Relaxed structures from a DFT study of a C dangling bond (backed by three Si) near the interface of SiO2 on the polar faces of 4H-SiC

They can include metastable forms and reference structures, such as a clean host or a free molecule. Learned potentials proposed many of the starting structures, and made any amorphous part.

A reaction's end (C91H9O63Si120, charge -1), relaxed in r2SCAN:
283
Lattice="11.0972 0 0 -0.4268 11.089 0 -0.8096 0.6209 25.9901" pbc="T T T"
C 4.069 4.636 0.502
C 3.17 7.632 0.634
C 7.964 1.057 0.725
C 4.934 1.636 0.651
C 1.013 5.259 0.685
C 6.149 6.868 0.708
C 8.279 9.042 0.717
C 10.848 0.136 0.775
C 1.888 2.376 0.768
C 10.003 3.068 0.797
C 7.021 3.884 0.81
C 9.083 6.028 0.808
C 0.208 8.391 0.823
C 5.307 9.822 0.788
C 2.332 10.571 0.764
Si 3.623 2.901 1.228
Si 2.752 5.848 1.155
Si -0.244 6.601 1.162
Si 5.739 5.129 1.298
Si 4.874 8.088 1.331
Si 7.037 10.336 1.268
Si 1.462 0.665 1.381
Si 6.595 2.177 1.352
Si 0.603 3.586 1.37
Si 8.723 4.316 1.426
Si 7.843 7.325 1.351
Si 1.908 8.84 1.36
Si 9.986 9.532 1.399
Si 4.038 11.05 1.363
Si 9.63 1.389 1.488
C 2.749 5.842 3.116
C 6.59 2.146 3.245
C 3.619 2.899 3.163
C 5.723 5.114 3.202
C -0.238 6.573 3.172
C 7.868 7.322 3.236
C 4.876 8.075 3.22
C 1.91 8.809 3.242
C 7.03 10.316 3.195
C 4.033 11.037 3.247
C 1.467 0.669 3.265
C 9.596 1.388 3.333
C 0.616 3.606 3.26
C 8.724 4.339 3.295
C 9.994 9.53 3.273
Si 5.307 3.388 3.839
Si 2.333 4.127 3.808
Si 10.444 4.864 3.85
Si 4.44 6.343 3.817
Si 1.464 7.063 3.8
Si 9.593 7.789 3.847
Si 6.591 8.572 3.833
Si 6.168 0.429 3.863
Si 3.182 1.18 3.853
Si 0.204 1.9 3.914
Si 8.295 2.627 3.9
Si 7.436 5.593 3.852
Si 3.605 9.306 3.867
Si 0.617 10.027 3.878
Si 8.722 10.754 3.899
C 5.31 3.381 5.747
C 2.341 4.125 5.73
C 7.436 5.598 5.75
C 4.449 6.345 5.729
C 1.482 7.071 5.723
C 6.587 8.567 5.739
C 6.166 0.416 5.76
C 3.181 1.174 5.762
C 0.196 1.897 5.796
C 8.292 2.627 5.783
C 10.442 4.856 5.753
C 9.585 7.803 5.753
C 3.606 9.304 5.765
C 0.619 10.031 5.776
C 8.719 10.755 5.785
Si 1.477 0.67 6.399
Si 9.576 1.394 6.388
Si 6.582 2.137 6.38
Si 3.609 2.895 6.381
Si 0.634 3.634 6.367
Si 8.729 4.363 6.361
Si 5.725 5.113 6.357
Si 2.753 5.847 6.366
Si -0.22 6.578 6.357
Si 7.867 7.328 6.353
Si 4.882 8.067 6.368
Si 1.901 8.792 6.376
Si 10.007 9.527 6.388
Si 7.012 10.278 6.395
Si 4.033 11.026 6.389
C 8.73 4.36 8.249
C 5.724 5.114 8.247
C -0.215 6.584 8.244
C 7.862 7.335 8.238
C 1.476 0.672 8.295
C 9.575 1.392 8.265
C 6.577 2.129 8.267
C 3.61 2.888 8.287
C 0.64 3.631 8.256
C 2.754 5.845 8.276
C 4.884 8.066 8.269
C 1.904 8.796 8.277
C 10.008 9.535 8.281
C 7.012 10.281 8.292
C 4.031 11.023 8.291
Si 6.991 3.861 8.838
Si 9.161 6.116 8.825
Si 7.872 0.92 8.918
Si 4.879 1.654 8.94
Si 1.906 2.404 8.922
Si 10.037 3.11 8.85
Si 4.029 4.612 8.914
Si 1.049 5.349 8.906
Si 6.163 6.834 8.887
Si 3.185 7.567 8.913
Si 0.195 8.301 8.898
Si 8.295 9.047 8.903
Si 5.306 9.786 8.923
Si 2.328 10.523 8.914
Si -0.667 11.266 8.908
C 10.049 3.097 10.717
C 6.983 3.851 10.693
C 9.16 6.122 10.68
C 7.875 0.924 10.833
C 1.904 2.411 10.834
C 4.035 4.612 10.828
C 1.049 5.345 10.823
C 6.164 6.832 10.79
C 3.19 7.57 10.825
C 0.191 8.297 10.795
C 8.294 9.047 10.803
C 5.307 9.786 10.832
C 2.324 10.525 10.808
C -0.67 11.275 10.805
C 4.877 1.653 10.874
Si 8.73 4.357 11.109
Si 1.47 0.677 11.414
Si 5.769 5.095 11.394
Si -0.26 6.563 11.401
Si 7.88 7.301 11.394
Si 1.894 8.801 11.424
Si 10.011 9.544 11.403
Si 7.018 10.281 11.447
Si 9.585 1.427 11.457
Si 6.603 2.166 11.456
Si 3.598 2.903 11.503
Si 0.601 3.624 11.46
Si 2.761 5.846 11.458
Si 4.899 8.062 11.467
Si 4.019 11 11.484
C 8.736 4.34 12.835
C 1.474 0.679 13.274
C 5.812 5.082 13.278
C -0.287 6.535 13.308
C 7.898 7.272 13.294
C 1.876 8.798 13.303
C 10.014 9.559 13.276
C 7.018 10.281 13.339
C 9.582 1.453 13.442
C 6.617 2.178 13.392
C 0.563 3.627 13.418
C 2.781 5.861 13.367
C 4.917 8.056 13.415
C 4.017 10.982 13.41
C 3.58 2.922 13.471
Si 7.633 5.439 13.809
Si 8.353 2.88 13.893
Si 10.193 4.795 13.862
Si 4.551 6.3 13.931
Si 1.418 7.074 13.906
Si 9.594 7.816 13.859
Si 0.616 10.047 13.896
Si 8.727 10.778 13.942
Si 6.167 0.429 13.974
Si 3.16 1.148 13.972
Si 0.224 1.875 14.003
Si 5.345 3.414 13.971
Si 6.66 8.528 13.974
Si 3.554 9.217 14.042
Si 2.245 4.197 14.051
C 8.716 4.409 15.161
H 1.258 7.147 15.353
O 9.536 7.947 15.491
O 0.668 10.214 15.544
O 6.057 0.437 15.591
O 2.955 1.027 15.606
O 5.509 3.626 15.605
O 4.79 6.166 15.562
O 6.986 8.564 15.609
O 8.732 10.519 15.576
O 0.429 1.662 15.666
O 1.993 4.483 15.668
O 3.327 8.945 15.662
Si 8.484 9.008 16.146
Si 1.529 0.546 16.236
H 8.696 4.448 16.247
Si 5.185 4.916 16.531
H 10.39 1.756 17.098
Si 2.397 5.133 17.108
O 2.443 6.75 17.102
Si 3.08 8.247 17.123
Si 6.218 0.747 17.155
O 7.441 1.786 17.329
O 3.879 4.571 17.417
O 6.277 5.286 17.658
O 8.755 8.954 17.712
O 4.876 1.448 17.751
O 4.544 8.178 17.795
O 1.22 11.501 17.837
O 6.081 10.402 17.868
O 10.006 1.521 17.954
O 2.092 9.107 18.075
O 1.494 4.58 18.328
Si 8.602 2.148 18.4
O 8.721 3.77 18.527
Si 5.581 9.066 18.646
O 8.95 6.475 18.706
Si 8.395 7.982 18.953
Si 1.476 10.324 18.956
Si 4.551 2.216 19.149
O 6.781 8.065 19.054
O 2.991 2.607 19.277
Si 5.888 5.038 19.256
O 5.494 3.481 19.401
Si 8.709 5.071 19.501
Si 1.878 3.709 19.662
H 4.834 5.93 19.727
O 0.066 10.009 19.663
O 8.159 1.438 19.784
O 4.852 9.559 19.986
O 7.229 5.229 20.141
O 0.524 2.999 20.193
O 2.509 10.672 20.175
O 4.968 1.167 20.297
O 9.054 8.58 20.284
O 9.809 4.862 20.652
Si 4.061 10.769 20.685
Si -0.998 9.679 20.842
O 2.443 4.669 20.866
Si 8.674 1.158 21.29
Si -0.507 3.601 21.317
O 9.254 10.974 21.317
O 9.533 2.463 21.724
O 1.044 6.697 21.759
O -0.222 9.015 22.093
O 7.351 0.924 22.212
Si 1.662 5.255 22.179
O 4.524 10.672 22.232
O 0.453 4.194 22.491
Si 0.17 7.609 22.786
Si 5.628 11.527 23.082
O 9.946 6.767 23.193
O 2.565 5.526 23.491
O 5.226 1.579 23.833
O 8.973 4.455 24.037
O 1.152 7.886 24.059
O 4.102 3.699 24.224
O 9.774 2.033 24.325
O 5.092 5.99 24.314
O 3.954 8.187 24.285
O 6.71 8.251 24.307
O 2.377 10.104 24.332
O 8.71 10.391 24.344
O 6.158 10.652 24.315
O 0.002 11.242 24.349
O 2.635 1.571 24.365
Si 3.69 5.181 24.61
Si 9.586 5.973 24.597
Si 4.079 2.207 24.759
Si 5.345 7.507 24.835
Si 2.446 8.55 24.772
Si 7.324 9.686 24.857
Si 1.504 11.315 24.913
Si 9.634 11.642 24.905
Si 8.83 3.178 25.022
O 7.462 2.169 25.321
O -0.048 5.404 25.299
O 8.112 6.241 25.407
H 9.973 7.284 25.412
H 0.988 3.013 25.665
H 6.277 4.505 25.708
H -0.586 9.092 25.722
H 4.458 10.452 25.686

A reaction's end (C91H9O63Si120, charge -1), relaxed in r2SCAN:
283
Lattice="11.0972 0 0 -0.4268 11.089 0 -0.8096 0.6209 25.9901" pbc="T T T"
C 4.065 4.65 0.504
C 3.17 7.639 0.626
C 7.963 1.055 0.744
C 4.936 1.642 0.651
C 0.969 5.323 0.729
C 6.164 6.881 0.702
C 8.283 9.053 0.703
C 10.853 0.136 0.778
C 1.886 2.401 0.765
C 10.008 3.074 0.797
C 7.038 3.908 0.783
C 9.193 6.086 0.803
C 0.192 8.321 0.825
C 5.302 9.83 0.797
C 2.315 10.576 0.76
Si 3.627 2.912 1.229
Si 2.749 5.874 1.161
Si 6.599 2.191 1.347
Si 5.742 5.149 1.29
Si 7.868 7.343 1.338
Si 4.87 8.098 1.331
Si 1.84 8.819 1.317
Si 7.039 10.333 1.277
Si 1.46 0.675 1.38
Si 0.605 3.605 1.382
Si 8.745 4.347 1.396
Si -0.207 6.668 1.394
Si 10.035 9.483 1.357
Si 4.024 11.05 1.364
Si 9.638 1.379 1.5
C 2.751 5.857 3.125
C 6.596 2.165 3.239
C 3.622 2.912 3.164
C 5.73 5.126 3.196
C 7.881 7.334 3.231
C 4.882 8.084 3.221
C 1.923 8.823 3.242
C 7.034 10.327 3.2
C 4.035 11.05 3.248
C 1.47 0.682 3.265
C 9.6 1.405 3.338
C 0.619 3.622 3.266
C 8.735 4.371 3.271
C -0.225 6.576 3.284
C 9.992 9.547 3.271
Si 5.311 3.401 3.838
Si 2.34 4.141 3.815
Si 7.442 5.612 3.85
Si 4.447 6.355 3.818
Si 1.49 7.092 3.837
Si 6.596 8.582 3.831
Si 6.17 0.441 3.859
Si 3.184 1.19 3.854
Si 0.212 1.908 3.918
Si 8.3 2.648 3.889
Si 10.448 4.865 3.887
Si 9.593 7.821 3.876
Si 3.606 9.318 3.865
Si 0.62 10.031 3.872
Si 8.73 10.763 3.9
C 5.314 3.392 5.746
C 2.344 4.136 5.736
C 7.443 5.608 5.749
C 4.455 6.354 5.731
C 1.494 7.084 5.748
C 6.593 8.576 5.739
C 6.17 0.43 5.758
C 3.185 1.184 5.765
C 0.201 1.908 5.799
C 8.296 2.644 5.776
C 10.443 4.858 5.776
C 9.586 7.818 5.772
C 3.614 9.316 5.769
C 0.624 10.041 5.779
C 8.722 10.77 5.789
Si 1.482 0.677 6.401
Si 9.579 1.407 6.387
Si 6.586 2.149 6.377
Si 3.613 2.904 6.384
Si 0.639 3.639 6.38
Si 8.729 4.373 6.372
Si 5.731 5.123 6.359
Si 2.762 5.856 6.377
Si -0.215 6.589 6.367
Si 7.869 7.339 6.361
Si 4.888 8.078 6.37
Si 1.909 8.808 6.384
Si 10.012 9.543 6.394
Si 7.016 10.289 6.395
Si 4.039 11.037 6.39
C 5.728 5.121 8.25
C 7.863 7.342 8.244
C 1.48 0.68 8.298
C 9.578 1.403 8.266
C 6.582 2.137 8.267
C 3.614 2.896 8.291
C 0.645 3.638 8.265
C 8.731 4.368 8.257
C 2.76 5.851 8.284
C -0.212 6.592 8.252
C 4.888 8.073 8.273
C 1.908 8.806 8.284
C 10.012 9.545 8.288
C 7.014 10.289 8.294
C 4.036 11.031 8.294
Si 6.993 3.868 8.843
Si 9.164 6.124 8.831
Si 7.875 0.927 8.919
Si 4.883 1.661 8.942
Si 1.911 2.41 8.927
Si 10.04 3.117 8.855
Si 4.034 4.619 8.92
Si 1.054 5.357 8.912
Si 6.165 6.84 8.892
Si 3.189 7.575 8.918
Si 0.199 8.31 8.903
Si 8.298 9.055 8.906
Si 5.309 9.793 8.925
Si 2.332 10.532 8.918
Si -0.664 11.275 8.911
C 10.05 3.102 10.722
C 6.984 3.855 10.699
C 9.162 6.126 10.685
C 7.878 0.929 10.835
C 1.908 2.416 10.838
C 4.038 4.617 10.833
C 1.052 5.35 10.828
C 6.166 6.836 10.795
C 3.192 7.574 10.83
C 0.193 8.303 10.8
C 8.296 9.052 10.806
C 5.309 9.79 10.835
C 2.327 10.531 10.811
C -0.668 11.281 10.809
C 4.88 1.657 10.877
Si 8.732 4.361 11.114
Si 1.472 0.682 11.417
Si 5.771 5.099 11.399
Si -0.258 6.568 11.405
Si 7.882 7.305 11.397
Si 1.896 8.806 11.426
Si 10.013 9.549 11.405
Si 7.021 10.285 11.448
Si 9.586 1.431 11.461
Si 6.605 2.17 11.46
Si 3.601 2.908 11.506
Si 0.603 3.629 11.463
Si 2.764 5.85 11.463
Si 4.901 8.066 11.47
Si 4.021 11.004 11.485
C 8.737 4.342 12.84
C 1.476 0.681 13.276
C 5.814 5.084 13.284
C -0.286 6.537 13.311
C 7.9 7.274 13.296
C 1.877 8.8 13.304
C 10.015 9.562 13.279
C 7.021 10.281 13.34
C 9.582 1.455 13.447
C 6.618 2.178 13.398
C 0.563 3.629 13.42
C 2.781 5.862 13.373
C 4.917 8.057 13.418
C 4.018 10.983 13.411
C 3.582 2.924 13.473
Si 7.635 5.442 13.814
Si 8.354 2.882 13.898
Si 10.194 4.797 13.866
Si 4.552 6.301 13.938
Si 1.419 7.077 13.908
Si 9.595 7.818 13.86
Si 0.617 10.049 13.896
Si 8.728 10.778 13.948
Si 6.168 0.427 13.973
Si 3.162 1.15 13.971
Si 0.225 1.878 14.004
Si 5.346 3.415 13.975
Si 6.66 8.528 13.974
Si 3.555 9.218 14.043
Si 2.245 4.197 14.052
C 8.718 4.411 15.166
H 1.256 7.153 15.355
O 9.536 7.945 15.493
O 0.669 10.215 15.544
O 6.06 0.411 15.59
O 2.958 1.03 15.604
O 5.507 3.623 15.61
O 4.786 6.163 15.57
O 6.982 8.559 15.609
O 8.73 10.513 15.583
O 0.43 1.664 15.667
O 1.987 4.474 15.671
O 3.325 8.935 15.662
Si 8.48 9 16.147
Si 1.531 0.548 16.232
H 8.698 4.451 16.252
Si 5.178 4.911 16.537
H 10.389 1.741 17.097
Si 2.387 5.12 17.112
O 2.426 6.737 17.107
Si 3.07 8.231 17.118
Si 6.215 0.718 17.153
O 7.441 1.752 17.33
O 3.871 4.563 17.422
O 4.874 1.427 17.736
O 6.266 5.273 17.671
O 8.739 8.927 17.715
O 4.532 8.151 17.793
O 1.224 11.501 17.83
O 6.069 10.375 17.874
O 10.008 1.498 17.952
O 2.082 9.097 18.063
O 1.486 4.558 18.332
Si 8.599 2.113 18.401
O 8.705 3.736 18.527
Si 5.564 9.039 18.649
O 8.932 6.439 18.708
Si 8.376 7.948 18.948
Si 1.461 10.313 18.938
Si 4.54 2.185 19.134
O 6.763 8.036 19.058
O 2.976 2.563 19.246
Si 5.872 5.012 19.265
O 5.473 3.455 19.401
Si 8.692 5.035 19.502
Si 1.87 3.661 19.648
O 0.033 10.004 19.611
H 4.822 5.905 19.744
O 8.162 1.399 19.785
O 4.825 9.528 19.984
O 0.512 2.955 20.179
O 7.215 5.193 20.15
O 2.479 10.651 20.171
O 4.953 1.134 20.279
O 9.041 8.544 20.276
O 9.79 4.812 20.654
Si 4.032 10.743 20.677
Si -0.999 9.644 20.807
O 2.45 4.584 20.871
Si 8.663 1.106 21.295
Si -0.518 3.548 21.304
O 9.248 10.924 21.318
O 9.526 2.413 21.734
O 1.072 6.632 21.714
O -0.167 8.951 22.002
O 7.328 0.876 22.203
Si 1.665 5.193 22.168
O 4.484 10.655 22.224
O 0.431 4.152 22.486
Si 0.227 7.573 22.743
O 10.014 6.67 23.132
Si 5.59 11.507 23.073
O 2.55 5.453 23.492
O 5.206 1.588 23.797
O 1.241 7.832 23.979
H 9.864 8.788 24.046
O 8.815 4.461 24.089
O 4.16 3.713 24.256
O 5.076 6.027 24.303
O 3.96 8.238 24.282
O 6.698 8.277 24.285
O 2.333 10.113 24.32
O 6.07 10.637 24.328
O 8.582 10.577 24.308
O -0.02 11.288 24.319
O 2.628 1.587 24.37
O 9.806 2.102 24.351
Si 9.589 5.87 24.465
Si 3.694 5.185 24.613
H -0.935 8.723 24.727
Si 4.079 2.209 24.757
Si 5.334 7.547 24.825
Si 2.442 8.564 24.766
Si 7.295 9.726 24.85
Si 1.475 11.328 24.909
Si 9.628 11.682 24.911
Si 8.795 3.15 25.063
O 7.45 2.152 25.331
O -0.097 5.674 25.287
O 8.514 6.721 25.334
H 0.991 3.03 25.66
H 6.265 4.518 25.678
H 4.456 10.459 25.695

A reaction's end (C91H9O63Si120, charge -1), relaxed in HSE06:
283
Lattice="11.0972 0 0 -0.4268 11.089 0 -0.8096 0.6209 25.9901" pbc="T T T"
C 4.068 4.637 0.514
C 3.166 7.633 0.647
C 7.968 1.066 0.736
C 4.938 1.637 0.666
C 1.011 5.258 0.701
C 6.146 6.87 0.724
C 8.275 9.049 0.732
C 10.848 0.139 0.797
C 1.889 2.377 0.788
C 10.005 3.071 0.822
C 7.022 3.888 0.826
C 9.085 6.031 0.816
C 0.206 8.391 0.84
C 5.309 9.826 0.801
C 2.332 10.574 0.783
Si 3.626 2.902 1.243
Si 2.75 5.848 1.17
Si -0.244 6.6 1.185
Si 5.736 5.131 1.311
Si 4.872 8.092 1.344
Si 7.038 10.345 1.284
Si 1.462 0.668 1.401
Si 6.597 2.18 1.37
Si 0.605 3.587 1.392
Si 8.723 4.32 1.444
Si 7.843 7.328 1.362
Si 1.907 8.842 1.375
Si 9.984 9.534 1.414
Si 4.039 11.053 1.379
Si 9.63 1.392 1.509
C 2.749 5.843 3.126
C 3.621 2.9 3.174
C 5.721 5.116 3.213
C -0.238 6.573 3.185
C 7.868 7.324 3.246
C 4.875 8.077 3.23
C 7.031 10.319 3.207
C 1.467 0.669 3.281
C 6.59 2.148 3.259
C 0.617 3.606 3.278
C 8.724 4.341 3.31
C 1.91 8.811 3.255
C 9.993 9.531 3.286
C 4.034 11.038 3.259
C 9.596 1.39 3.351
Si 5.308 3.39 3.85
Si 2.335 4.128 3.818
Si 4.439 6.345 3.826
Si 1.465 7.064 3.809
Si 6.591 8.575 3.839
Si 6.168 0.431 3.873
Si 3.183 1.182 3.864
Si 0.205 1.9 3.928
Si 8.295 2.629 3.912
Si 10.445 4.865 3.861
Si 7.435 5.595 3.861
Si 9.593 7.79 3.857
Si 3.605 9.308 3.876
Si 0.616 10.027 3.888
Si 8.722 10.755 3.911
C 2.343 4.126 5.736
C 4.448 6.347 5.733
C 1.483 7.071 5.728
C 6.587 8.568 5.742
C 6.166 0.417 5.767
C 3.182 1.175 5.769
C 0.197 1.897 5.805
C 8.292 2.627 5.791
C 5.31 3.382 5.753
C 10.442 4.856 5.76
C 7.436 5.599 5.755
C 9.585 7.804 5.758
C 3.606 9.306 5.771
C 0.619 10.031 5.783
C 8.719 10.755 5.792
Si 1.478 0.67 6.404
Si 9.576 1.394 6.391
Si 6.581 2.138 6.383
Si 3.61 2.896 6.386
Si 0.636 3.634 6.37
Si 8.729 4.364 6.364
Si 5.725 5.115 6.359
Si 2.754 5.848 6.37
Si -0.219 6.579 6.359
Si 7.866 7.33 6.354
Si 4.883 8.068 6.37
Si 1.902 8.793 6.379
Si 10.007 9.527 6.391
Si 7.012 10.278 6.399
Si 4.033 11.027 6.393
C 8.731 4.36 8.249
C 5.723 5.114 8.245
C -0.213 6.584 8.242
C 7.861 7.336 8.236
C 1.477 0.671 8.296
C 9.575 1.391 8.264
C 6.577 2.127 8.267
C 3.611 2.888 8.288
C 0.642 3.631 8.255
C 2.755 5.845 8.276
C 4.885 8.066 8.268
C 1.905 8.796 8.277
C 10.009 9.535 8.282
C 7.011 10.281 8.293
C 4.032 11.023 8.292
Si 10.039 3.108 8.845
Si 6.99 3.86 8.831
Si 9.162 6.117 8.818
Si 7.872 0.92 8.916
Si 4.879 1.654 8.94
Si 1.906 2.404 8.92
Si 4.03 4.612 8.912
Si 1.05 5.348 8.903
Si 6.163 6.834 8.884
Si 3.186 7.567 8.911
Si 0.196 8.301 8.895
Si 8.295 9.047 8.9
Si 5.306 9.786 8.921
Si 2.329 10.522 8.912
Si -0.666 11.266 8.905
C 10.052 3.094 10.708
C 6.981 3.849 10.684
C 9.161 6.122 10.669
C 7.876 0.924 10.827
C 1.905 2.411 10.829
C 4.036 4.61 10.821
C 1.05 5.343 10.816
C 6.164 6.832 10.783
C 3.191 7.568 10.819
C 0.193 8.296 10.788
C 8.294 9.046 10.796
C 5.307 9.785 10.827
C 2.326 10.524 10.803
C -0.67 11.274 10.799
C 4.877 1.651 10.87
Si 8.731 4.355 11.086
Si 1.47 0.676 11.404
Si 6.603 2.166 11.447
Si 5.769 5.094 11.382
Si 2.762 5.844 11.448
Si -0.259 6.561 11.39
Si 7.881 7.3 11.382
Si 1.895 8.799 11.414
Si 10.012 9.542 11.391
Si 7.018 10.281 11.437
Si 9.586 1.426 11.45
Si 3.598 2.903 11.497
Si 0.602 3.622 11.452
Si 4.899 8.061 11.459
Si 4.02 10.999 11.479
C 8.738 4.337 12.81
C 1.474 0.677 13.262
C 5.816 5.081 13.263
C -0.286 6.53 13.292
C 7.9 7.267 13.278
C 1.877 8.795 13.29
C 10.015 9.556 13.261
C 7.018 10.279 13.327
C 9.581 1.451 13.429
C 6.619 2.178 13.38
C 0.561 3.625 13.406
C 2.783 5.858 13.353
C 4.918 8.055 13.402
C 4.018 10.98 13.404
C 3.58 2.922 13.461
Si 10.191 4.791 13.838
Si 7.637 5.435 13.785
Si 9.595 7.812 13.839
Si 8.354 2.881 13.869
Si 4.554 6.297 13.916
Si 1.419 7.07 13.888
Si 0.616 10.045 13.879
Si 8.728 10.772 13.927
Si 6.168 0.43 13.965
Si 3.158 1.147 13.96
Si 0.223 1.872 13.99
Si 5.347 3.415 13.956
Si 2.244 4.197 14.037
Si 6.663 8.524 13.955
Si 3.554 9.214 14.031
C 8.718 4.406 15.127
H 1.263 7.14 15.336
O 4.793 6.162 15.544
O 9.539 7.938 15.469
O 0.667 10.211 15.524
O 6.067 0.448 15.582
O 2.947 1.024 15.59
O 0.425 1.655 15.65
O 5.512 3.631 15.586
O 6.992 8.556 15.585
O 3.324 8.938 15.65
O 8.735 10.505 15.557
O 1.987 4.488 15.652
Si 8.487 8.995 16.122
Si 1.524 0.539 16.218
H 8.7 4.446 16.212
Si 5.182 4.915 16.513
Si 6.215 0.752 17.147
H 10.389 1.774 17.084
Si 2.395 5.136 17.089
O 2.441 6.751 17.082
Si 3.074 8.247 17.111
O 7.445 1.774 17.336
O 3.874 4.571 17.393
O 6.265 5.279 17.648
O 4.879 1.464 17.737
O 8.75 8.932 17.688
O 4.53 8.19 17.795
O 1.215 11.483 17.817
O 10.012 1.546 17.942
O 6.058 10.406 17.861
O 2.078 9.095 18.062
O 1.501 4.591 18.317
Si 8.605 2.154 18.397
O 8.707 3.775 18.518
Si 5.572 9.072 18.643
O 8.94 6.472 18.715
Si 8.388 7.981 18.939
Si 1.473 10.314 18.943
O 6.776 8.075 19.042
Si 4.54 2.22 19.135
Si 5.873 5.037 19.244
O 2.982 2.612 19.265
O 5.474 3.485 19.401
Si 8.693 5.066 19.5
Si 1.878 3.72 19.65
H 4.823 5.936 19.712
O 0.071 10.007 19.667
O 8.182 1.448 19.787
O 4.858 9.56 19.99
O 7.211 5.225 20.131
O 0.523 3.016 20.177
O 2.512 10.661 20.155
O 4.953 1.166 20.276
O 9.05 8.588 20.261
O 9.784 4.842 20.655
Si 4.058 10.771 20.675
Si -0.999 9.67 20.836
O 2.443 4.672 20.857
Si 8.685 1.153 21.291
Si -0.505 3.596 21.31
O 9.251 10.961 21.315
O 9.56 2.443 21.732
O 1.051 6.689 21.771
O -0.235 8.991 22.084
O 7.354 0.93 22.204
Si 1.668 5.246 22.177
O 4.525 10.691 22.22
O 0.458 4.189 22.477
Si 0.175 7.599 22.794
Si 5.631 11.535 23.076
O 9.961 6.754 23.217
O 2.567 5.5 23.494
O 5.229 1.577 23.841
O 8.974 4.456 24.071
O 1.162 7.891 24.056
O 4.122 3.7 24.246
O 5.082 6 24.328
O 3.951 8.196 24.305
O 6.704 8.257 24.334
O 6.165 10.655 24.303
O 2.643 1.574 24.385
O 9.764 2.034 24.351
O 2.368 10.109 24.352
O 8.712 10.395 24.373
O 0.001 11.258 24.374
Si 3.691 5.178 24.621
Si 9.592 5.971 24.624
Si 4.088 2.207 24.772
Si 2.443 8.556 24.786
Si 5.338 7.514 24.853
Si 7.32 9.694 24.872
Si 1.504 11.323 24.933
Si 9.633 11.647 24.93
Si 8.83 3.18 25.052
O -0.052 5.405 25.336
O 7.462 2.176 25.357
O 8.123 6.246 25.433
H 9.983 7.289 25.429
H 0.987 3.014 25.685
H 6.278 4.509 25.725
H -0.591 9.088 25.74
H 4.464 10.456 25.699
